Relaxed structures from a DFT study of cyclo[CH(SiI3)CHCHCHCH] adsorbed on Si-terminated tetragonal MoSi2(112)

They can include metastable forms and reference structures, such as a clean host or a free molecule. Learned potentials proposed many of the starting structures, and made any amorphous part.

A slab (C5H5I3Mo24Si61), relaxed in rev-vdW-DF2 with the first 48 atoms held:
98
Lattice="12.8556 0 0 -3.222 9.6417 0 0 0 27.5" pbc="T T F"
Si 3.178 3.18 6
Si 9.606 3.18 6
Si -0.039 6.394 6
Si 6.389 6.394 6
Si 3.172 9.608 6
Si 9.6 9.608 6
Si 5.609 2.397 6.673
Si 12.036 2.397 6.673
Si 2.392 5.611 6.673
Si 8.82 5.611 6.673
Si -0.825 8.825 6.673
Si 5.603 8.825 6.673
Mo 1.581 1.583 7.321
Mo 8.009 1.583 7.321
Mo 4.793 4.797 7.321
Mo 11.22 4.797 7.321
Mo 1.576 8.011 7.321
Mo 8.004 8.011 7.321
Si 3.982 0.769 7.968
Si 10.41 0.769 7.968
Si 0.765 3.983 7.968
Si 7.193 3.983 7.968
Si 3.977 7.197 7.968
Si 10.404 7.197 7.968
Si 3.196 3.199 8.641
Si 9.624 3.199 8.641
Si -0.02 6.413 8.641
Si 6.407 6.413 8.641
Si 3.191 9.627 8.641
Si 9.619 9.627 8.641
Mo 5.597 2.385 9.289
Mo 12.024 2.385 9.289
Mo 2.38 5.599 9.289
Mo 8.808 5.599 9.289
Mo -0.836 8.813 9.289
Mo 5.591 8.813 9.289
Si 1.57 1.571 9.937
Si 7.997 1.571 9.937
Si 4.781 4.785 9.937
Si 11.209 4.785 9.937
Si 1.564 7.999 9.937
Si 7.992 7.999 9.937
Si 4 0.787 10.609
Si 10.428 0.787 10.609
Si 0.784 4.001 10.609
Si 7.212 4.001 10.609
Si 3.995 7.215 10.609
Si 10.423 7.215 10.609
Mo 6.396 6.402 11.235
Mo 9.617 9.625 11.245
Mo 3.192 3.191 11.263
Mo 9.611 3.197 11.271
Mo -0.023 6.401 11.261
Mo 3.187 9.617 11.272
Si 5.613 2.401 11.846
Si 12.045 2.402 11.836
Si 2.382 5.629 11.849
Si -0.819 8.829 11.838
Si 8.831 5.602 11.862
Si 5.599 8.831 11.864
Si 1.586 1.59 12.736
Si 4.784 4.764 12.692
Si 7.997 8.001 12.708
Si 8.039 1.563 12.753
Si 11.201 4.809 12.774
Si 1.577 8.004 12.753
Mo 10.452 0.787 13.145
Mo 10.42 7.235 13.139
Mo 4.024 0.804 13.171
Mo 0.803 4.022 13.173
Mo 7.23 4.029 13.18
Mo 4.026 7.232 13.178
Si 6.335 6.327 13.783
Si 9.62 9.633 13.826
Si 3.209 3.136 13.873
Si 9.588 3.209 13.887
Si -0.036 6.387 13.863
Si 3.237 9.56 13.879
Si 5.849 2.282 14.303
Si 12.016 2.473 14.292
Si 2.622 5.503 14.31
Si -0.781 8.836 14.299
Si 8.694 5.917 14.5
Si 5.977 8.656 14.506
H 8.529 8.471 15.611
C 8.21 6.409 16.382
C 8.003 7.952 16.445
C 6.464 8.185 16.39
C 6.861 5.88 16.726
C 5.913 6.846 16.737
H 6.669 4.817 16.882
H 4.849 6.674 16.903
H 9.024 6.034 17.026
H 6.104 9.008 17.032
I 11.71 1.581 17.758
I -1.577 8.338 17.767
Si 8.837 8.767 17.927
I 7.982 7.946 20.075

A slab (C5H5I3Mo24Si61), relaxed in rev-vdW-DF2 with the first 48 atoms held:
98
Lattice="12.8556 0 0 -3.222 9.6417 0 0 0 27.5" pbc="T T F"
Si 3.178 3.18 6
Si 9.606 3.18 6
Si -0.039 6.394 6
Si 6.389 6.394 6
Si 3.172 9.608 6
Si 9.6 9.608 6
Si 5.609 2.397 6.673
Si 12.036 2.397 6.673
Si 2.392 5.611 6.673
Si 8.82 5.611 6.673
Si -0.825 8.825 6.673
Si 5.603 8.825 6.673
Mo 1.581 1.583 7.321
Mo 8.009 1.583 7.321
Mo 4.793 4.797 7.321
Mo 11.22 4.797 7.321
Mo 1.576 8.011 7.321
Mo 8.004 8.011 7.321
Si 3.982 0.769 7.968
Si 10.41 0.769 7.968
Si 0.765 3.983 7.968
Si 7.193 3.983 7.968
Si 3.977 7.197 7.968
Si 10.404 7.197 7.968
Si 3.196 3.199 8.641
Si 9.624 3.199 8.641
Si -0.02 6.413 8.641
Si 6.407 6.413 8.641
Si 3.191 9.627 8.641
Si 9.619 9.627 8.641
Mo 5.597 2.385 9.289
Mo 12.024 2.385 9.289
Mo 2.38 5.599 9.289
Mo 8.808 5.599 9.289
Mo -0.836 8.813 9.289
Mo 5.591 8.813 9.289
Si 1.57 1.571 9.937
Si 7.997 1.571 9.937
Si 4.781 4.785 9.937
Si 11.209 4.785 9.937
Si 1.564 7.999 9.937
Si 7.992 7.999 9.937
Si 4 0.787 10.609
Si 10.428 0.787 10.609
Si 0.784 4.001 10.609
Si 7.212 4.001 10.609
Si 3.995 7.215 10.609
Si 10.423 7.215 10.609
Mo 9.613 9.616 11.247
Mo 3.202 3.188 11.268
Mo 9.617 3.19 11.272
Mo -0.031 6.414 11.258
Mo 6.404 6.402 11.25
Mo 3.177 9.616 11.265
Si 2.342 5.643 11.823
Si 8.82 5.624 11.846
Si -0.833 8.839 11.846
Si 5.617 8.824 11.849
Si 5.619 2.357 11.851
Si 12.039 2.397 11.861
Si 4.87 4.83 12.573
Si 1.591 1.59 12.676
Si 11.235 4.777 12.742
Si 7.992 1.581 12.78
Si 1.601 7.988 12.759
Si 8 8 12.784
Mo 0.797 4 13.122
Mo 4.006 0.813 13.194
Mo 10.446 0.795 13.162
Mo 7.225 4.023 13.18
Mo -2.405 7.235 13.166
Mo 4.031 7.218 13.156
Si 9.63 9.584 13.811
Si 9.662 3.134 13.873
Si 0.019 6.298 13.881
Si 6.423 6.42 13.858
Si 3.146 9.629 13.882
Si 2.861 5.214 14.134
Si 5.346 2.742 14.247
Si 9.002 5.539 14.312
Si -0.544 8.638 14.302
Si 5.569 8.949 14.318
Si -0.612 2.269 14.458
Si 2.827 2.798 14.504
H 0.805 4.183 15.75
C -0.193 2.337 16.393
C 2.24 2.63 16.4
C 0.908 3.41 16.547
C 0.512 1.081 16.799
C 1.852 1.241 16.801
H 11.726 2.543 16.937
H -0.013 0.15 17.023
H 2.581 0.467 17.043
H 3.076 3.043 16.991
I -1.415 5.724 17.699
I 2.564 6.227 17.703
Si 0.752 4.559 18.024
I 0.891 3.498 20.23

A slab (C5H5I3Mo24Si61), relaxed in rev-vdW-DF2 with the first 48 atoms held:
98
Lattice="12.8556 0 0 -3.222 9.6417 0 0 0 27.5" pbc="T T F"
Si 3.178 3.18 6
Si 9.606 3.18 6
Si -0.039 6.394 6
Si 6.389 6.394 6
Si 3.172 9.608 6
Si 9.6 9.608 6
Si 5.609 2.397 6.673
Si 12.036 2.397 6.673
Si 2.392 5.611 6.673
Si 8.82 5.611 6.673
Si -0.825 8.825 6.673
Si 5.603 8.825 6.673
Mo 1.581 1.583 7.321
Mo 8.009 1.583 7.321
Mo 4.793 4.797 7.321
Mo 11.22 4.797 7.321
Mo 1.576 8.011 7.321
Mo 8.004 8.011 7.321
Si 3.982 0.769 7.968
Si 10.41 0.769 7.968
Si 0.765 3.983 7.968
Si 7.193 3.983 7.968
Si 3.977 7.197 7.968
Si 10.404 7.197 7.968
Si 3.196 3.199 8.641
Si 9.624 3.199 8.641
Si -0.02 6.413 8.641
Si 6.407 6.413 8.641
Si 3.191 9.627 8.641
Si 9.619 9.627 8.641
Mo 5.597 2.385 9.289
Mo 12.024 2.385 9.289
Mo 2.38 5.599 9.289
Mo 8.808 5.599 9.289
Mo -0.836 8.813 9.289
Mo 5.591 8.813 9.289
Si 1.57 1.571 9.937
Si 7.997 1.571 9.937
Si 4.781 4.785 9.937
Si 11.209 4.785 9.937
Si 1.564 7.999 9.937
Si 7.992 7.999 9.937
Si 4 0.787 10.609
Si 10.428 0.787 10.609
Si 0.784 4.001 10.609
Si 7.212 4.001 10.609
Si 3.995 7.215 10.609
Si 10.423 7.215 10.609
Mo 9.61 9.619 11.215
Mo 3.194 3.196 11.252
Mo 9.621 3.191 11.273
Mo -0.032 6.409 11.268
Mo 6.402 6.405 11.264
Mo 3.186 9.616 11.258
Si 5.615 2.4 11.846
Si 2.401 5.613 11.843
Si 8.823 5.614 11.84
Si 5.59 8.847 11.845
Si 12.034 2.408 11.866
Si -0.806 8.816 11.862
Si 1.586 1.583 12.72
Si 4.786 4.794 12.743
Si 7.988 7.971 12.692
Si 8.006 1.577 12.763
Si 11.251 4.778 12.753
Si 1.559 8.02 12.781
Mo 4.001 0.805 13.153
Mo 10.462 0.801 13.167
Mo 0.805 4.002 13.163
Mo 7.235 4.02 13.173
Mo -2.418 7.246 13.167
Mo 4.015 7.236 13.174
Si 9.562 9.559 13.703
Si 9.673 3.129 13.884
Si 3.178 3.191 13.866
Si 6.414 6.344 13.874
Si -0.065 6.435 13.884
Si 3.184 9.606 13.86
Si 5.634 2.433 14.306
Si 9.061 5.504 14.295
Si 2.364 5.702 14.296
Si 5.852 8.713 14.304
Si -0.444 2.201 14.524
Si -0.981 9.143 14.511
H 9.245 9.209 15.851
C 0.001 1.7 16.413
C -1.474 9.587 16.403
C 0.22 0.17 16.57
C 2.307 1.296 16.723
C 1.356 2.251 16.727
H 3.371 1.467 16.886
H 1.534 3.314 16.896
H 12.047 2.104 17.045
H -1.071 8.771 17.029
I 9.555 6.658 18.141
I 6.701 9.487 18.123
Si 9.145 9.099 18.174
I 0.485 0.455 20.193
